Relaxed surfaces of Ca3Pb13Pd4 (P42/mmc)

Miller indices refer to the conventional cell with roughly a = 10.2 Å, c = 10.3 Å. A slab's termination, or an adsorbate's site, needn't be the most stable one. Unless it was free, the lattice is the bulk crystal's, which may come from another functional.

A (101) slab with H added as an adsorbate (Ca12HPb52Pd16), relaxed in r2SCAN with the first 42 atoms held:
81
Lattice="10.1888 0 0 0 14.5652 0 0 0 29.568" pbc="T T F"
Pd 2.545 7.677 7.049
Pd 7.644 7.677 7.049
Pb 1.933 4.931 7.279
Pb 8.255 4.931 7.279
Pb 3.371 10.301 7.284
Pb 6.817 10.301 7.284
Pb 5.094 7.383 7.424
Pb 0 7.644 7.591
Pb 0 2.454 8.262
Ca 5.094 13 8.342
Pb 1.601 13.454 8.466
Pb 8.588 13.454 8.466
Pb 3.447 1.572 8.599
Pb 6.742 1.572 8.599
Pb 5.094 5.073 9.584
Pb 0 10.1 9.633
Pd 2.567 3.965 9.9
Pd 7.622 3.965 9.9
Ca 2.554 7.593 9.887
Ca 7.635 7.593 9.887
Pd 2.567 11.221 9.873
Pd 7.622 11.221 9.873
Pb 0 5.131 10.041
Pb 5.094 10.053 10.117
Pb 3.483 13.541 11.193
Pb 6.706 13.541 11.193
Pb 1.585 1.7 11.306
Pb 8.604 1.7 11.306
Ca 5.094 2.097 11.712
Pb 0 13.016 11.707
Pb 0 7.386 12.344
Pb 3.209 5.015 12.41
Pb 6.98 5.015 12.41
Pb 5.094 7.771 12.351
Pb 1.986 10.048 12.395
Pb 8.203 10.048 12.395
Pd 2.567 0.246 13.541
Pd 7.622 0.246 13.541
Ca 0 3.874 13.527
Pd 2.567 7.502 13.513
Pd 7.622 7.502 13.513
Ca 5.094 11.157 13.527
Pb 1.955 12.266 14.626
Pb 8.228 12.264 14.631
Pb 0 0.464 14.668
Pb 3.295 2.739 14.707
Pb 6.879 2.734 14.693
Pb 5.093 14.489 14.757
Pb 1.595 5.945 15.606
Pb 8.633 5.937 15.595
Ca 5.117 5.634 15.798
Pb 3.437 8.82 15.885
Pb 6.76 8.788 15.904
Pb 0.01 9.434 16.272
Pb 5.107 12.037 16.949
Pb 10.179 2.662 17.04
Ca 2.64 0.189 17.2
Ca 7.55 0.2 17.196
Pd 2.591 3.773 17.229
Pd 7.571 3.764 17.201
Pd 2.437 11.149 17.158
Pd 7.766 11.11 17.16
Pb 10.183 12.694 17.167
Pb 5.089 2.471 17.65
Pb 2.831 6.596 18.326
Pb 7.499 6.556 18.344
Pb 0.13 5.051 19.088
Ca 5.15 8.88 19.13
Pb 1.619 9.374 19.232
Pb 8.645 9.368 19.248
Pb 0.02 0.867 19.603
Pb 3.479 11.973 19.816
Pb 6.768 11.972 19.808
Pb 2.582 2.824 19.934
Pb 7.675 2.832 19.895
Ca 5.138 5.16 19.965
Pd 2.5 14.503 20.032
Pd 7.725 14.505 20.025
Pb 5.115 0.609 20.347
Ca 0.036 12.278 20.272
H 5.15 7.241 20.597
